Relaxed structures: Fm-3m Pt(110) on I-42d AgGaS2(101)

6 cells of Pt(110) on 2 of AgGaS2(101), with [1-10] along [010]; the film is strained by +3.0% and −0.1% in the plane and −1.5% along its normal. The learned potential PET-MAD placed the film on the substrate, for up to three pairs of terminations. DFT then relaxed up to 6 Å on each side of the interface, with the rest of the substrate held and the rest of the film rigid, and the same atoms of each slab alone.

The interface (Ag20Ga20Pt54S40), relaxed in r2SCAN+rVV10:
134
Lattice="5.7346 0 0 0 11.8003 0 0 0 50.4" pbc="T T F"
S 4.384 3.413 7.179
S 1.516 9.313 7.179
S 1.589 1.16 7.975
S 4.456 7.06 7.975
Ga 5.394 5.062 8.19
Ga 2.527 10.963 8.19
Ga 2.873 2.864 8.745
Ga 0.005 8.764 8.745
S 1.555 4.713 9.305
S 4.422 10.613 9.305
Ag 0.126 0.816 10.014
Ag 2.994 6.716 10.014
S 4.058 2.475 10.684
S 1.191 8.375 10.684
Ag 5.728 4.291 11.278
Ag 2.861 10.191 11.278
S 1.434 0.329 12.132
S 4.301 6.229 12.132
Ga 2.867 2.046 12.569
Ga 0 7.947 12.569
S 1.651 3.87 13.195
S 4.518 9.77 13.195
Ga 2.867 5.693 13.822
Ga 0 11.593 13.822
S 4.301 1.511 14.258
S 1.434 7.411 14.258
Ag 0 3.44 15.075
Ag 2.867 9.34 15.075
S 4.084 5.263 15.701
S 1.216 11.163 15.701
Ag 2.867 1.186 16.328
Ag 0 7.087 16.328
S 1.434 3.115 17.144
S 4.301 9.015 17.144
Ga 2.867 4.833 17.581
Ga 0 10.733 17.581
S 4.518 0.756 18.207
S 1.651 6.657 18.207
Ga 0 2.58 18.834
Ga 2.867 8.48 18.834
S 4.301 4.298 19.27
S 1.434 10.198 19.27
Ag 2.867 0.326 20.086
Ag 0 6.227 20.086
S 1.216 2.15 20.713
S 4.084 8.05 20.713
Ag 2.867 3.973 21.339
Ag 0 9.873 21.339
S 4.301 0.002 22.156
S 1.434 5.902 22.156
Ga 0 1.72 22.592
Ga 2.867 7.62 22.592
S 4.518 3.543 23.219
S 1.651 9.443 23.219
Ga 0 5.367 23.845
Ga 2.867 11.267 23.845
S 1.434 1.184 24.282
S 4.301 7.085 24.282
Ag 2.867 3.113 25.098
Ag 0 9.014 25.098
S 1.216 4.937 25.725
S 4.084 10.837 25.725
Ag 0.17 0.697 26.441
Ag 2.925 6.742 26.402
S 4.376 2.678 26.995
S 1.423 8.63 27.202
Ga 5.699 4.446 27.531
Ga 2.936 10.29 27.644
S 4.57 6.272 28.306
S 1.678 0.259 28.426
Ga 2.885 2.181 28.651
Ga 0.068 8.105 28.996
S 1.531 3.942 29.086
S 4.294 9.754 29.416
Ag 3.041 5.646 30.175
S 4.45 1.99 30.269
S 1.438 7.874 30.847
Ag 5.578 11.575 30.861
Ag 5.655 4.112 31.03
Ag 2.6 11.668 30.989
Pt 1.283 6.083 32.321
Pt 1.224 9.622 32.36
Pt 1.206 1.906 32.502
Pt 4.008 1.951 32.505
Pt 4.092 9.735 32.478
Pt 4.165 5.911 32.577
Pt 2.591 3.981 33.647
Pt 5.512 11.725 33.747
Pt 5.523 3.903 33.787
Pt 2.705 7.827 33.828
Pt 5.522 7.832 33.826
Pt 2.613 11.705 33.778
Pt 4.039 1.936 35.141
Pt 1.213 5.866 35.145
Pt 1.198 1.926 35.183
Pt 4.078 5.838 35.231
Pt 1.208 9.78 35.161
Pt 4.082 9.801 35.186
Pt 2.628 3.886 36.495
Pt 5.505 3.885 36.526
Pt 2.635 7.825 36.549
Pt 5.513 7.825 36.545
Pt 2.637 11.761 36.516
Pt 5.503 11.762 36.513
Pt 1.205 1.925 37.903
Pt 4.072 1.925 37.903
Pt 1.205 5.859 37.903
Pt 4.072 5.859 37.903
Pt 1.205 9.792 37.903
Pt 4.072 9.792 37.903
Pt 2.641 3.893 39.244
Pt 5.508 3.893 39.244
Pt 2.641 7.827 39.244
Pt 5.508 7.827 39.244
Pt 2.641 11.76 39.244
Pt 5.508 11.76 39.244
Pt 1.209 1.928 40.599
Pt 4.076 1.928 40.599
Pt 1.209 5.861 40.599
Pt 4.076 5.861 40.599
Pt 1.209 9.795 40.599
Pt 4.076 9.795 40.599
Pt 2.646 3.894 42.096
Pt 5.513 3.894 42.096
Pt 2.646 7.827 42.096
Pt 5.513 7.827 42.096
Pt 2.646 11.761 42.096
Pt 5.513 11.761 42.096
Pt 1.216 1.928 43.235
Pt 4.083 1.928 43.235
Pt 1.216 5.861 43.235
Pt 4.083 5.861 43.235
Pt 1.216 9.795 43.235
Pt 4.083 9.795 43.235

The strained slab of Fm-3m Pt(110) alone (Pt54), relaxed in r2SCAN+rVV10:
54
Lattice="5.7346 0 0 0 11.8003 0 0 0 24" pbc="T T F"
Pt 1.219 1.926 6.693
Pt 4.085 1.926 6.693
Pt 1.218 5.859 6.693
Pt 4.087 5.859 6.693
Pt 1.219 9.792 6.693
Pt 4.086 9.792 6.692
Pt 2.649 3.892 7.801
Pt 5.516 3.891 7.802
Pt 2.648 7.825 7.801
Pt 5.516 7.825 7.803
Pt 2.649 11.758 7.802
Pt 5.516 11.759 7.801
Pt 1.202 1.924 9.327
Pt 4.069 1.924 9.327
Pt 1.202 5.857 9.327
Pt 4.069 5.857 9.327
Pt 1.202 9.79 9.327
Pt 4.069 9.79 9.327
Pt 2.633 3.89 10.621
Pt 5.5 3.89 10.621
Pt 2.633 7.823 10.621
Pt 5.5 7.823 10.622
Pt 2.633 11.757 10.621
Pt 5.5 11.757 10.621
Pt 1.201 1.923 12.007
Pt 4.068 1.923 12.007
Pt 1.201 5.857 12.007
Pt 4.068 5.857 12.007
Pt 1.201 9.79 12.007
Pt 4.068 9.79 12.007
Pt 2.637 3.891 13.348
Pt 5.504 3.891 13.348
Pt 2.637 7.825 13.348
Pt 5.504 7.825 13.348
Pt 2.637 11.758 13.348
Pt 5.504 11.758 13.348
Pt 1.205 1.926 14.703
Pt 4.072 1.926 14.703
Pt 1.205 5.859 14.703
Pt 4.072 5.859 14.703
Pt 1.205 9.793 14.703
Pt 4.072 9.793 14.703
Pt 2.642 3.892 16.199
Pt 5.509 3.892 16.199
Pt 2.642 7.825 16.199
Pt 5.509 7.825 16.199
Pt 2.642 11.759 16.199
Pt 5.509 11.759 16.199
Pt 1.211 1.926 17.339
Pt 4.079 1.926 17.339
Pt 1.211 5.859 17.339
Pt 4.079 5.859 17.339
Pt 1.211 9.793 17.339
Pt 4.079 9.793 17.339
